Relaxed crystal structures

NaTlO2 (I41/amd), relaxed in r2SCAN:
{"group": "I4_1/amd", "origin": 1, "cell": {"a": 4.805, "c": 9.304}, "sites": [["Tl", "4a", 0, 0, 0], ["Na", "4b", 0, 0, 0.5], ["O", "8e", 0, 0, 0.2308]]}
